Relaxed structures from a DFT study of interstitial C at the coincidence interface of Al-terminated θ-CuAl2(001) with Ti(0001)

They can include metastable forms and reference structures, such as a clean host or a free molecule. Learned potentials proposed many of the starting structures, and made any amorphous part.

A slab (Al60Cu30Ti60, net moment 11.7 μB), relaxed in r2SCAN with the first 33 atoms held:
150
Lattice="6.0007 6.0007 0 -12.0015 6.0007 0 0 0 32.61" pbc="T T F"
Ti -7.492 8.605 13.248
Ti 0.922 6.165 13.272
Ti -0.301 1.353 13.446
Ti -3.84 4.972 13.382
Ti 3.599 5.186 13.503
Ti -0.138 8.637 13.491
Ti -2.746 9.723 13.536
Ti -0.957 4.064 13.693
Ti -9.323 6.45 13.74
Ti -4.796 7.582 13.754
Ti 1.766 3.114 14.02
Ti -6.548 5.341 14.112
Ti -2.065 6.854 14.126
Ti -3.009 1.9 14.181
Ti -5.499 10.45 14.173
Cu -2.578 4.207 15.581
Cu 0.561 7.338 15.555
Cu -8.02 9.751 15.587
Al -4.906 3.702 15.719
Cu -11.01 6.674 15.705
Al -6.831 7.6 15.739
Al 1.985 5.353 15.826
Al -0.518 2.738 15.978
Al -9.131 5.097 15.972
Al 4.624 6.164 15.962
Al -4.099 6.186 16.127
Cu -3.94 8.69 16.074
Al -1.425 8.85 16.081
Al -0.828 5.589 16.41
Cu -6.556 5.29 16.787
Al -9.556 8.259 16.788
Al -5.887 10.033 16.922
Al -3.26 1.994 16.977
Ti -7.053 4.257 6.643
Ti -2.209 5.504 6.577
Ti 1.303 1.775 6.693
Ti 0.593 4.671 6.682
Ti 5.425 5.872 6.706
Ti 2.515 6.657 6.651
Ti -7.793 7.086 6.726
Ti -2.994 8.295 6.727
Ti -5.893 9.002 6.715
Ti -4.079 3.548 6.764
Ti -1.364 2.509 6.989
Ti 3.449 3.714 7.024
Ti -9.721 4.907 6.985
Ti -4.925 6.159 7.127
Ti -0.171 7.357 7.113
Ti -5.799 3.293 8.914
Ti 1.524 3.357 8.917
Ti -1.059 4.435 8.893
Ti 3.786 5.639 8.876
Ti -9.433 6.814 8.921
Ti -5.633 10.616 8.945
Ti -3.265 2.182 8.978
Ti -6.853 5.795 8.97
Ti -2.108 6.975 8.972
Ti -4.609 8.066 8.975
Ti -0.129 1.285 9.228
Ti 1.119 6.021 9.171
Ti -7.273 8.457 9.229
Ti -2.485 9.673 9.198
Ti -3.688 4.855 9.339
Ti -0.293 7.484 10.987
Ti 3.282 3.89 11.059
Ti -5.102 6.318 11.228
Ti -1.518 2.692 11.251
Ti -9.89 5.054 11.256
Ti -6.735 4.166 11.441
Ti 2.903 6.578 11.368
Ti -4.195 3.031 11.536
Ti 0.665 4.218 11.452
Ti -1.836 5.368 11.463
Ti 5.444 5.454 11.493
Ti -7.75 6.645 11.462
Ti -10.287 7.712 11.468
Ti -5.473 8.985 11.469
Ti -2.943 7.875 11.585
Cu 3.398 4.487 17.821
Cu -5.543 7.425 17.824
Cu 0.266 1.408 17.89
Cu -2.715 4.455 17.905
Cu 0.332 7.378 17.901
Cu -2.449 10.141 17.983
Al -9.604 6.313 18.861
Al -7.692 8.318 18.951
Al -1.661 2.409 19.135
Al -4.707 3.425 19.105
Al 1.291 3.476 19.062
Al -3.662 6.418 19.105
Al 2.39 6.407 19.146
Al -4.552 9.359 19.105
Al -6.598 5.391 19.228
Al -0.645 5.373 19.163
Al -1.685 8.232 19.221
Al -6.548 11.336 19.164
Cu 3.378 4.375 20.234
Cu 0.384 1.389 20.256
Cu -8.647 4.409 20.325
Cu -2.673 4.399 20.297
Cu -5.668 7.442 20.277
Cu 0.376 7.394 20.309
Al -9.617 8.375 21.445
Al -3.599 2.358 21.491
Al -6.6 3.445 21.512
Al -0.606 3.459 21.48
Al 1.302 5.345 21.485
Al -10.675 5.37 21.467
Al -4.714 5.375 21.483
Al -1.693 6.447 21.504
Al 4.311 6.445 21.463
Al -7.715 6.472 21.502
Al -3.604 8.347 21.523
Al -6.612 9.448 21.462
Cu 0.347 1.404 22.658
Cu -8.653 4.405 22.709
Cu -2.663 4.415 22.687
Cu 3.351 4.413 22.66
Cu -5.659 7.416 22.694
Cu 0.354 7.404 22.711
Al -1.71 2.351 23.833
Al 1.305 3.451 23.832
Al -7.713 8.369 23.85
Al -6.6 11.352 23.832
Al -4.712 3.466 23.863
Al -6.604 5.37 23.869
Al -0.597 5.351 23.86
Al -9.604 6.466 23.852
Al -3.6 6.474 23.857
Al 2.403 6.452 23.854
Al -1.697 8.359 23.884
Al -4.709 9.466 23.868
Cu 0.348 1.405 25.114
Cu -2.656 4.409 25.133
Cu 3.345 4.41 25.131
Cu -8.657 4.411 25.167
Cu -5.662 7.423 25.155
Cu 0.354 7.406 25.168
Al -3.547 2.316 26.078
Al -6.551 3.514 26.101
Al -0.584 3.47 26.078
Al 1.256 5.298 26.08
Al -4.722 5.353 26.1
Al -7.755 6.513 26.092
Al -1.733 6.477 26.105
Al 4.283 6.479 26.08
Al -9.598 8.347 26.1
Al -3.569 8.315 26.1
Al -6.583 9.51 26.093
Al -4.742 11.337 26.091

A slab (Al60CCu30Ti60, net moment 6.4 μB), relaxed in r2SCAN with the first 33 atoms held:
151
Lattice="6.0007 6.0007 0 -12.0015 6.0007 0 0 0 32.61" pbc="T T F"
Ti -7.492 8.605 13.248
Ti 0.922 6.165 13.272
Ti -0.301 1.353 13.446
Ti -3.84 4.972 13.382
Ti 3.599 5.186 13.503
Ti -0.138 8.637 13.491
Ti -2.746 9.723 13.536
Ti -0.957 4.064 13.693
Ti -9.323 6.45 13.74
Ti -4.796 7.582 13.754
Ti 1.766 3.114 14.02
Ti -6.548 5.341 14.112
Ti -2.065 6.854 14.126
Ti -3.009 1.9 14.181
Ti -5.499 10.45 14.173
Cu -2.578 4.207 15.581
Cu 0.561 7.338 15.555
Cu -8.02 9.751 15.587
Al -4.906 3.702 15.719
Cu -11.01 6.674 15.705
Al -6.831 7.6 15.739
Al 1.985 5.353 15.826
Al -0.518 2.738 15.978
Al -9.131 5.097 15.972
Al 4.624 6.164 15.962
Al -4.099 6.186 16.127
Cu -3.94 8.69 16.074
Al -1.425 8.85 16.081
Al -0.828 5.589 16.41
Cu -6.556 5.29 16.787
Al -9.556 8.259 16.788
Al -5.887 10.033 16.922
Al -3.26 1.994 16.977
Ti -2.149 5.582 6.499
Ti -7.034 4.196 6.625
Ti 2.478 6.78 6.649
Ti 1.299 1.802 6.702
Ti 0.708 4.71 6.695
Ti 5.412 5.877 6.683
Ti -7.882 7.082 6.691
Ti -3.023 8.299 6.706
Ti -5.912 8.977 6.738
Ti -3.987 3.597 6.79
Ti -1.341 2.507 7.039
Ti -9.728 4.928 7.022
Ti 3.451 3.722 7.109
Ti -0.163 7.313 7.095
Ti -4.89 6.174 7.161
Ti -5.762 3.296 8.896
Ti -1.035 4.472 8.864
Ti 3.783 5.667 8.858
Ti -6.856 5.791 8.934
Ti -3.253 2.195 9.022
Ti 1.503 3.342 8.954
Ti -9.431 6.827 8.95
Ti -2.108 6.993 8.966
Ti -4.588 8.093 8.999
Ti -5.669 10.605 8.95
Ti 1.141 6.019 9.185
Ti -2.455 9.676 9.192
Ti -0.114 1.258 9.264
Ti -3.657 4.854 9.349
Ti -7.255 8.429 9.251
Ti 3.293 3.898 11.037
Ti -0.282 7.497 10.978
Ti -1.5 2.716 11.232
Ti -9.887 5.051 11.231
Ti -5.097 6.323 11.203
Ti -6.715 4.165 11.438
Ti 2.923 6.587 11.381
Ti 0.681 4.22 11.47
Ti -1.817 5.381 11.461
Ti -7.739 6.627 11.468
Ti -10.268 7.713 11.486
Ti -5.463 8.986 11.487
Ti -6.549 11.444 11.508
Ti -4.183 3.031 11.553
Ti -2.935 7.878 11.588
Cu 3.389 4.483 17.82
Cu -5.548 7.427 17.832
Cu 0.254 1.402 17.874
Cu -2.731 4.465 17.906
Cu 0.33 7.378 17.909
Cu -2.453 10.134 17.984
Al -9.61 6.299 18.859
Al -7.705 8.311 18.969
Al -1.667 2.424 19.127
Al -4.71 3.428 19.121
Al 1.289 3.485 19.051
Al -3.669 6.414 19.125
Al -4.555 9.36 19.124
Al -6.608 5.384 19.237
Al -0.661 5.38 19.175
Al 2.385 6.408 19.156
Al -1.684 8.243 19.247
Al -6.559 11.324 19.161
Cu 0.379 1.388 20.217
Cu 3.373 4.373 20.239
Cu -8.642 4.402 20.34
Cu -2.684 4.402 20.316
Cu -5.672 7.433 20.289
Cu 0.372 7.398 20.324
Al -10.676 5.348 21.435
Al 4.274 6.442 21.445
Al -9.594 8.372 21.418
Al -3.62 2.374 21.528
Al -0.618 3.479 21.461
Al -4.718 5.368 21.52
Al 1.301 5.35 21.513
Al -7.702 6.454 21.536
Al -1.701 6.454 21.53
Al -3.607 8.336 21.543
Al -6.616 9.44 21.484
Al -6.6 3.451 21.55
Cu 0.339 1.401 22.547
Cu -8.655 4.402 22.744
Cu -2.671 4.416 22.734
Cu 3.348 4.408 22.695
Cu -5.653 7.402 22.712
Cu 0.341 7.412 22.732
Al -1.759 2.314 23.778
Al 1.325 3.464 23.795
Al -9.567 6.507 23.782
Al -6.622 11.335 23.794
Al -0.614 5.348 23.859
Al 2.342 6.372 23.893
Al -3.619 6.467 23.898
Al -7.658 8.439 23.878
Al -1.691 8.36 23.917
Al -4.701 9.462 23.853
Al -4.698 3.421 23.962
Al -6.621 5.402 23.956
Cu 0.336 1.407 24.807
Cu -2.617 4.329 25.213
Cu -8.706 4.49 25.225
Cu 0.364 7.362 25.247
Cu -5.681 7.455 25.232
Cu 3.344 4.406 25.264
Al -3.399 2.083 26.069
Al 1.06 5.123 26.071
Al -1.769 6.461 26.131
Al -7.919 6.742 26.067
Al -3.556 8.349 26.133
Al -6.379 9.677 26.071
Al -6.593 3.515 26.161
Al -4.714 5.327 26.153
Al 2.056 2.426 26.396
Al -0.676 3.124 26.372
Al -10.655 5.674 26.366
Al 4.615 6.379 26.387
C 0.335 1.398 26.836

A slab (Al60CCu30Ti60, net moment 6.4 μB), relaxed in r2SCAN with the first 33 atoms held:
151
Lattice="6.0007 6.0007 0 -12.0015 6.0007 0 0 0 32.61" pbc="T T F"
Ti -7.492 8.605 13.248
Ti 0.922 6.165 13.272
Ti -0.301 1.353 13.446
Ti -3.84 4.972 13.382
Ti 3.599 5.186 13.503
Ti -0.138 8.637 13.491
Ti -2.746 9.723 13.536
Ti -0.957 4.064 13.693
Ti -9.323 6.45 13.74
Ti -4.796 7.582 13.754
Ti 1.766 3.114 14.02
Ti -6.548 5.341 14.112
Ti -2.065 6.854 14.126
Ti -3.009 1.9 14.181
Ti -5.499 10.45 14.173
Cu -2.578 4.207 15.581
Cu 0.561 7.338 15.555
Cu -8.02 9.751 15.587
Al -4.906 3.702 15.719
Cu -11.01 6.674 15.705
Al -6.831 7.6 15.739
Al 1.985 5.353 15.826
Al -0.518 2.738 15.978
Al -9.131 5.097 15.972
Al 4.624 6.164 15.962
Al -4.099 6.186 16.127
Cu -3.94 8.69 16.074
Al -1.425 8.85 16.081
Al -0.828 5.589 16.41
Cu -6.556 5.29 16.787
Al -9.556 8.259 16.788
Al -5.887 10.033 16.922
Al -3.26 1.994 16.977
Ti -2.151 5.58 6.502
Ti -7.034 4.197 6.624
Ti 2.479 6.779 6.647
Ti 1.3 1.802 6.7
Ti 0.707 4.709 6.694
Ti 5.414 5.879 6.683
Ti -7.881 7.083 6.691
Ti -3.022 8.3 6.705
Ti -5.911 8.979 6.736
Ti -3.99 3.595 6.788
Ti -1.34 2.508 7.04
Ti -9.727 4.929 7.021
Ti 3.45 3.724 7.108
Ti -0.162 7.314 7.095
Ti -4.892 6.174 7.16
Ti -5.762 3.297 8.896
Ti -1.033 4.472 8.866
Ti 3.784 5.668 8.859
Ti -6.857 5.792 8.933
Ti -3.252 2.195 9.02
Ti 1.504 3.342 8.953
Ti -9.432 6.827 8.95
Ti -2.108 6.994 8.965
Ti -4.588 8.094 8.997
Ti -5.668 10.606 8.95
Ti 1.142 6.02 9.184
Ti -7.256 8.429 9.249
Ti -2.456 9.677 9.193
Ti -0.113 1.259 9.264
Ti -3.655 4.854 9.346
Ti 3.294 3.899 11.037
Ti -0.282 7.498 10.978
Ti -1.5 2.716 11.232
Ti -9.887 5.051 11.233
Ti -5.096 6.323 11.199
Ti -6.716 4.166 11.438
Ti 2.923 6.587 11.381
Ti 0.682 4.221 11.469
Ti -1.817 5.381 11.461
Ti -7.738 6.628 11.467
Ti -10.267 7.714 11.487
Ti -5.463 8.985 11.487
Ti -6.548 11.444 11.509
Ti -4.184 3.032 11.551
Ti -2.935 7.878 11.586
Cu 3.412 4.482 17.821
Cu -5.534 7.429 17.822
Cu 0.272 1.413 17.898
Cu -2.702 4.438 17.913
Cu 0.338 7.359 17.895
Cu -2.445 10.139 17.98
Al -9.598 6.308 18.861
Al -7.684 8.306 18.952
Al -4.711 3.422 19.097
Al 1.311 3.463 19.074
Al -3.653 6.411 19.106
Al 2.4 6.395 19.146
Al -4.542 9.366 19.108
Al -1.662 2.393 19.158
Al -6.596 5.401 19.225
Al -0.643 5.355 19.162
Al -1.68 8.23 19.218
Al -6.535 11.341 19.169
Cu 3.397 4.362 20.236
Cu 0.399 1.386 20.271
Cu -8.638 4.413 20.332
Cu -2.671 4.391 20.32
Cu -5.648 7.449 20.276
Cu 0.378 7.375 20.287
Al -3.579 2.337 21.46
Al -6.585 3.446 21.488
Al -0.615 3.442 21.513
Al 1.315 5.316 21.469
Al -10.645 5.383 21.489
Al -4.705 5.382 21.48
Al -1.697 6.438 21.508
Al 4.337 6.436 21.48
Al -7.686 6.471 21.509
Al -9.596 8.364 21.46
Al -3.578 8.358 21.538
Al -6.58 9.461 21.46
Cu 0.365 1.405 22.684
Cu -8.619 4.415 22.738
Cu -2.663 4.416 22.737
Cu 3.375 4.41 22.653
Cu -5.632 7.443 22.694
Cu 0.374 7.38 22.657
Al -4.677 3.42 23.786
Al 1.344 3.449 23.841
Al -0.577 5.324 23.827
Al -6.521 5.386 23.808
Al 2.434 6.466 23.812
Al -1.711 2.377 23.895
Al -9.564 6.483 23.875
Al -3.586 6.49 23.871
Al -7.671 8.394 23.858
Al -1.634 8.393 23.905
Al -4.676 9.495 23.861
Al -6.586 11.383 23.869
Cu 3.38 4.445 25.125
Cu 0.367 7.381 25.071
Cu 0.368 1.408 25.154
Cu -2.727 4.401 25.235
Cu -8.495 4.456 25.232
Cu -5.598 7.446 25.17
Al -6.208 3.703 25.955
Al -0.49 3.547 26.069
Al 1.342 5.39 26.104
Al -1.619 6.483 26.073
Al -7.705 6.607 26.093
Al 4.203 6.587 26.07
Al -9.588 8.397 26.131
Al -3.49 8.44 26.107
Al -6.552 9.538 26.101
Al -4.668 11.326 26.106
Al -3.732 2.298 26.38
Al -4.268 5.948 26.547
C -4.413 4.064 26.721

A slab (Al60Cu30Ti60, net moment 6.4 μB), relaxed in r2SCAN with the first 33 atoms held:
150
Lattice="6.0007 6.0007 0 -12.0015 6.0007 0 0 0 32.61" pbc="T T F"
Ti -7.492 8.605 13.248
Ti 0.922 6.165 13.272
Ti -0.301 1.353 13.446
Ti -3.84 4.972 13.382
Ti 3.599 5.186 13.503
Ti -0.138 8.637 13.491
Ti -2.746 9.723 13.536
Ti -0.957 4.064 13.693
Ti -9.323 6.45 13.74
Ti -4.796 7.582 13.754
Ti 1.766 3.114 14.02
Ti -6.548 5.341 14.112
Ti -2.065 6.854 14.126
Ti -3.009 1.9 14.181
Ti -5.499 10.45 14.173
Cu -2.578 4.207 15.581
Cu 0.561 7.338 15.555
Cu -8.02 9.751 15.587
Al -4.906 3.702 15.719
Cu -11.01 6.674 15.705
Al -6.831 7.6 15.739
Al 1.985 5.353 15.826
Al -0.518 2.738 15.978
Al -9.131 5.097 15.972
Al 4.624 6.164 15.962
Al -4.099 6.186 16.127
Cu -3.94 8.69 16.074
Al -1.425 8.85 16.081
Al -0.828 5.589 16.41
Cu -6.556 5.29 16.787
Al -9.556 8.259 16.788
Al -5.887 10.033 16.922
Al -3.26 1.994 16.977
Ti -2.157 5.573 6.503
Ti -7.04 4.194 6.626
Ti 1.3 1.811 6.698
Ti 0.708 4.713 6.696
Ti 5.419 5.88 6.69
Ti 2.478 6.782 6.651
Ti -7.882 7.082 6.692
Ti -3.027 8.297 6.704
Ti -5.915 8.981 6.739
Ti -3.994 3.595 6.791
Ti -1.341 2.507 7.038
Ti -9.733 4.927 7.025
Ti 3.449 3.723 7.11
Ti -0.164 7.313 7.096
Ti -4.897 6.172 7.16
Ti -5.765 3.294 8.897
Ti -1.036 4.472 8.865
Ti 3.782 5.668 8.858
Ti -6.86 5.789 8.935
Ti -9.435 6.829 8.947
Ti -3.253 2.196 9.022
Ti 1.501 3.343 8.956
Ti -2.11 6.991 8.964
Ti -4.591 8.091 8.998
Ti -5.671 10.603 8.956
Ti 1.14 6.021 9.187
Ti -2.458 9.673 9.191
Ti -0.115 1.259 9.265
Ti -3.659 4.854 9.349
Ti -7.258 8.429 9.252
Ti 3.293 3.9 11.038
Ti -0.285 7.496 10.98
Ti -1.501 2.716 11.234
Ti -9.887 5.052 11.229
Ti -5.098 6.322 11.204
Ti -6.717 4.165 11.437
Ti 2.922 6.587 11.381
Ti 0.681 4.221 11.471
Ti -1.819 5.38 11.461
Ti -7.74 6.627 11.469
Ti -10.268 7.714 11.486
Ti -5.463 8.985 11.488
Ti -6.549 11.444 11.511
Ti -4.185 3.03 11.552
Ti -2.937 7.877 11.587
Cu 3.397 4.487 17.821
Cu -5.544 7.425 17.824
Cu 0.266 1.407 17.89
Cu -2.715 4.455 17.905
Cu 0.333 7.375 17.902
Cu -2.447 10.141 17.983
Al -9.605 6.312 18.86
Al -7.693 8.318 18.952
Al -1.66 2.41 19.135
Al -4.707 3.424 19.104
Al 1.291 3.475 19.062
Al -3.663 6.418 19.104
Al 2.392 6.409 19.147
Al -4.551 9.358 19.103
Al -6.598 5.391 19.228
Al -0.645 5.373 19.164
Al -1.686 8.231 19.221
Al -6.547 11.336 19.164
Cu 3.378 4.376 20.234
Cu 0.385 1.389 20.256
Cu -8.648 4.409 20.325
Cu -2.673 4.399 20.295
Cu -5.669 7.443 20.276
Cu 0.376 7.395 20.31
Al -9.617 8.377 21.445
Al -3.6 2.358 21.491
Al -6.601 3.446 21.513
Al -0.605 3.459 21.479
Al 1.302 5.347 21.487
Al -10.675 5.37 21.468
Al -4.714 5.376 21.482
Al -1.693 6.448 21.504
Al 4.312 6.446 21.463
Al -7.717 6.472 21.501
Al -3.605 8.347 21.523
Al -6.613 9.449 21.462
Cu 0.348 1.403 22.658
Cu -8.653 4.405 22.71
Cu -2.663 4.415 22.685
Cu 3.349 4.415 22.66
Cu -5.661 7.417 22.692
Cu 0.353 7.405 22.713
Al -1.711 2.35 23.831
Al 1.303 3.45 23.832
Al -7.716 8.369 23.848
Al -6.601 11.351 23.833
Al -4.711 3.467 23.862
Al -6.604 5.37 23.868
Al -0.598 5.351 23.861
Al -9.605 6.464 23.855
Al -3.6 6.476 23.853
Al 2.401 6.453 23.857
Al -1.697 8.361 23.888
Al -4.71 9.465 23.868
Cu 0.348 1.402 25.115
Cu -2.655 4.41 25.129
Cu 3.342 4.411 25.131
Cu -8.657 4.411 25.17
Cu -5.663 7.422 25.151
Cu 0.353 7.407 25.172
Al -3.548 2.322 26.08
Al -6.543 3.524 26.099
Al -0.59 3.463 26.08
Al 1.249 5.293 26.079
Al -4.713 5.361 26.102
Al -7.753 6.515 26.092
Al -1.737 6.475 26.104
Al 4.281 6.483 26.078
Al -9.598 8.348 26.101
Al -3.572 8.314 26.101
Al -6.59 9.502 26.095
Al -4.748 11.328 26.09

A slab (Al60CCu30Ti60, net moment 6.5 μB), relaxed in r2SCAN with the first 33 atoms held:
151
Lattice="6.0007 6.0007 0 -12.0015 6.0007 0 0 0 32.61" pbc="T T F"
Ti -7.492 8.605 13.248
Ti 0.922 6.165 13.272
Ti -0.301 1.353 13.446
Ti -3.84 4.972 13.382
Ti 3.599 5.186 13.503
Ti -0.138 8.637 13.491
Ti -2.746 9.723 13.536
Ti -0.957 4.064 13.693
Ti -9.323 6.45 13.74
Ti -4.796 7.582 13.754
Ti 1.766 3.114 14.02
Ti -6.548 5.341 14.112
Ti -2.065 6.854 14.126
Ti -3.009 1.9 14.181
Ti -5.499 10.45 14.173
Cu -2.578 4.207 15.581
Cu 0.561 7.338 15.555
Cu -8.02 9.751 15.587
Al -4.906 3.702 15.719
Cu -11.01 6.674 15.705
Al -6.831 7.6 15.739
Al 1.985 5.353 15.826
Al -0.518 2.738 15.978
Al -9.131 5.097 15.972
Al 4.624 6.164 15.962
Al -4.099 6.186 16.127
Cu -3.94 8.69 16.074
Al -1.425 8.85 16.081
Al -0.828 5.589 16.41
Cu -6.556 5.29 16.787
Al -9.556 8.259 16.788
Al -5.887 10.033 16.922
Al -3.26 1.994 16.977
Ti -2.146 5.584 6.494
Ti -7.033 4.197 6.625
Ti 2.476 6.78 6.65
Ti 1.299 1.798 6.703
Ti 0.706 4.709 6.694
Ti 5.41 5.875 6.682
Ti -7.881 7.08 6.692
Ti -3.024 8.301 6.705
Ti -5.912 8.977 6.738
Ti -3.984 3.598 6.793
Ti -1.341 2.504 7.038
Ti -9.728 4.929 7.021
Ti 3.449 3.721 7.109
Ti -0.163 7.314 7.093
Ti -4.888 6.174 7.162
Ti -5.762 3.295 8.895
Ti -1.037 4.471 8.862
Ti 3.782 5.666 8.859
Ti -6.854 5.791 8.935
Ti -3.253 2.194 9.023
Ti 1.502 3.341 8.953
Ti -9.431 6.827 8.951
Ti -2.108 6.992 8.963
Ti -4.588 8.093 9
Ti -5.668 10.605 8.95
Ti 1.14 6.019 9.184
Ti -2.455 9.676 9.19
Ti -0.114 1.258 9.264
Ti -7.256 8.429 9.251
Ti -3.658 4.853 9.352
Ti 3.293 3.898 11.037
Ti -0.283 7.497 10.978
Ti -1.502 2.716 11.233
Ti -9.887 5.05 11.232
Ti -5.096 6.323 11.204
Ti -6.715 4.165 11.437
Ti 2.923 6.585 11.381
Ti 0.68 4.219 11.469
Ti -1.817 5.38 11.46
Ti -7.74 6.627 11.468
Ti -10.268 7.713 11.486
Ti -5.463 8.985 11.487
Ti -6.549 11.444 11.508
Ti -4.184 3.029 11.554
Ti -2.935 7.878 11.587
Cu 3.387 4.494 17.811
Cu -5.545 7.434 17.827
Cu 0.262 1.414 17.883
Cu -2.74 4.466 17.904
Cu 0.318 7.395 17.903
Cu -2.455 10.139 17.986
Al -9.611 6.32 18.877
Al -7.697 8.324 18.96
Al -1.667 2.427 19.138
Al -4.721 3.435 19.116
Al 1.282 3.485 19.053
Al -3.67 6.426 19.117
Al -4.566 9.368 19.121
Al -6.562 11.351 19.149
Al -6.615 5.41 19.228
Al -0.671 5.394 19.172
Al 2.378 6.418 19.154
Al -1.695 8.233 19.242
Cu 0.373 1.398 20.245
Cu 3.372 4.383 20.219
Cu -8.65 4.405 20.333
Cu -2.693 4.406 20.308
Cu -5.671 7.445 20.287
Cu 0.368 7.407 20.323
Al 2.374 2.382 21.433
Al -3.611 2.365 21.518
Al -6.608 3.452 21.535
Al -0.621 3.476 21.486
Al -10.68 5.376 21.459
Al -4.725 5.383 21.502
Al 1.283 5.352 21.492
Al -1.686 6.436 21.544
Al -7.717 6.47 21.518
Al 4.29 6.463 21.452
Al -3.601 8.339 21.547
Al -6.614 9.456 21.454
Cu 0.33 1.416 22.638
Cu 3.337 4.424 22.637
Cu -8.658 4.412 22.72
Cu -2.678 4.419 22.712
Cu -5.67 7.418 22.709
Cu 0.347 7.413 22.736
Al -9.633 6.491 23.81
Al -7.739 8.387 23.805
Al -6.599 11.343 23.777
Al -1.699 2.382 23.864
Al 1.306 3.449 23.869
Al -4.728 3.475 23.888
Al -0.578 5.323 23.9
Al -6.642 5.405 23.941
Al 2.365 6.429 23.883
Al -3.63 6.484 23.88
Al -1.715 8.38 23.905
Al -4.709 9.465 23.87
Cu 0.324 1.392 25.055
Cu 3.348 4.407 25.076
Cu -2.647 4.416 25.176
Cu -8.67 4.474 25.194
Cu -5.728 7.436 25.189
Cu 0.327 7.382 25.208
Al -3.559 2.299 26.106
Al -6.569 3.515 26.131
Al -10.755 5.384 26.106
Al -4.739 5.359 26.13
Al 4.301 6.438 26.067
Al -1.814 6.542 26.102
Al -8.037 6.79 26.057
Al -3.639 8.388 26.142
Al -6.61 9.542 26.095
Al -0.75 3.318 26.32
Al 1.34 5.403 26.275
Al 2.073 2.635 26.529
C 0.798 3.874 27.288

A slab (Al60CCu30Ti60, net moment 6.4 μB), relaxed in r2SCAN with the first 33 atoms held:
151
Lattice="6.0007 6.0007 0 -12.0015 6.0007 0 0 0 32.61" pbc="T T F"
Ti -7.492 8.605 13.248
Ti 0.922 6.165 13.272
Ti -0.301 1.353 13.446
Ti -3.84 4.972 13.382
Ti 3.599 5.186 13.503
Ti -0.138 8.637 13.491
Ti -2.746 9.723 13.536
Ti -0.957 4.064 13.693
Ti -9.323 6.45 13.74
Ti -4.796 7.582 13.754
Ti 1.766 3.114 14.02
Ti -6.548 5.341 14.112
Ti -2.065 6.854 14.126
Ti -3.009 1.9 14.181
Ti -5.499 10.45 14.173
Cu -2.578 4.207 15.581
Cu 0.561 7.338 15.555
Cu -8.02 9.751 15.587
Al -4.906 3.702 15.719
Cu -11.01 6.674 15.705
Al -6.831 7.6 15.739
Al 1.985 5.353 15.826
Al -0.518 2.738 15.978
Al -9.131 5.097 15.972
Al 4.624 6.164 15.962
Al -4.099 6.186 16.127
Cu -3.94 8.69 16.074
Al -1.425 8.85 16.081
Al -0.828 5.589 16.41
Cu -6.556 5.29 16.787
Al -9.556 8.259 16.788
Al -5.887 10.033 16.922
Al -3.26 1.994 16.977
Ti -2.151 5.579 6.501
Ti -7.035 4.195 6.624
Ti 2.477 6.779 6.649
Ti 1.299 1.802 6.701
Ti 0.708 4.709 6.694
Ti 5.413 5.878 6.684
Ti -7.881 7.082 6.692
Ti -3.023 8.298 6.705
Ti -5.911 8.978 6.737
Ti -3.99 3.596 6.789
Ti -1.341 2.507 7.039
Ti -9.728 4.928 7.021
Ti 3.451 3.722 7.108
Ti -0.163 7.312 7.095
Ti -4.892 6.173 7.16
Ti -5.764 3.295 8.896
Ti -1.034 4.471 8.865
Ti 3.783 5.667 8.858
Ti -6.857 5.79 8.934
Ti -9.432 6.826 8.95
Ti -3.253 2.194 9.021
Ti 1.504 3.341 8.954
Ti -2.109 6.992 8.966
Ti -4.589 8.092 8.998
Ti -5.668 10.605 8.951
Ti 1.141 6.019 9.185
Ti -2.457 9.675 9.192
Ti -0.115 1.259 9.264
Ti -3.657 4.853 9.348
Ti -7.257 8.428 9.251
Ti 3.293 3.898 11.038
Ti -0.283 7.496 10.979
Ti -1.502 2.716 11.233
Ti -9.887 5.05 11.233
Ti -5.096 6.322 11.202
Ti -6.716 4.165 11.437
Ti 2.923 6.586 11.381
Ti 0.68 4.22 11.469
Ti -1.818 5.38 11.46
Ti -7.739 6.627 11.468
Ti -10.268 7.713 11.485
Ti -5.464 8.984 11.486
Ti -6.548 11.444 11.509
Ti -4.184 3.03 11.553
Ti -2.936 7.878 11.587
Cu 3.387 4.492 17.811
Cu -5.545 7.434 17.827
Cu 0.261 1.413 17.882
Cu -2.741 4.465 17.905
Cu 0.318 7.394 17.903
Cu -2.455 10.138 17.986
Al -9.612 6.319 18.876
Al -7.697 8.322 18.961
Al -1.668 2.425 19.139
Al -4.721 3.434 19.117
Al 1.281 3.483 19.053
Al -3.671 6.425 19.117
Al -4.567 9.367 19.12
Al -6.563 11.35 19.149
Al -6.615 5.409 19.228
Al -0.672 5.392 19.172
Al 2.377 6.416 19.153
Al -1.695 8.231 19.243
Cu 0.372 1.397 20.245
Cu 3.371 4.381 20.219
Cu -8.65 4.404 20.332
Cu -2.693 4.404 20.308
Cu -5.671 7.444 20.287
Cu 0.367 7.406 20.323
Al 2.374 2.381 21.432
Al -3.611 2.364 21.518
Al -6.608 3.45 21.535
Al -0.622 3.475 21.486
Al -10.681 5.375 21.457
Al -4.726 5.382 21.503
Al 1.283 5.351 21.493
Al -1.687 6.435 21.544
Al -7.717 6.469 21.518
Al 4.29 6.462 21.452
Al -3.602 8.338 21.547
Al -6.615 9.454 21.455
Cu 0.33 1.416 22.638
Cu 3.337 4.422 22.637
Cu -8.659 4.41 22.719
Cu -2.68 4.419 22.713
Cu -5.671 7.417 22.711
Cu 0.347 7.411 22.736
Al -9.633 6.49 23.809
Al -7.74 8.385 23.805
Al -6.6 11.341 23.777
Al -1.699 2.382 23.864
Al 1.306 3.448 23.869
Al -4.729 3.473 23.889
Al -0.58 5.321 23.9
Al -6.644 5.403 23.941
Al 2.366 6.427 23.885
Al -3.632 6.482 23.882
Al -1.716 8.378 23.903
Al -4.709 9.464 23.87
Cu 0.322 1.388 25.054
Cu 3.345 4.405 25.077
Cu -2.649 4.415 25.178
Cu -8.671 4.473 25.191
Cu -5.728 7.435 25.192
Cu 0.327 7.379 25.207
Al -3.559 2.296 26.106
Al -6.575 3.508 26.133
Al -10.754 5.384 26.105
Al -4.745 5.352 26.129
Al 4.3 6.434 26.068
Al -1.814 6.541 26.102
Al -8.039 6.789 26.058
Al -3.637 8.388 26.143
Al -6.61 9.543 26.095
Al -0.761 3.307 26.329
Al 1.331 5.393 26.271
Al 2.067 2.63 26.529
C 0.79 3.866 27.289
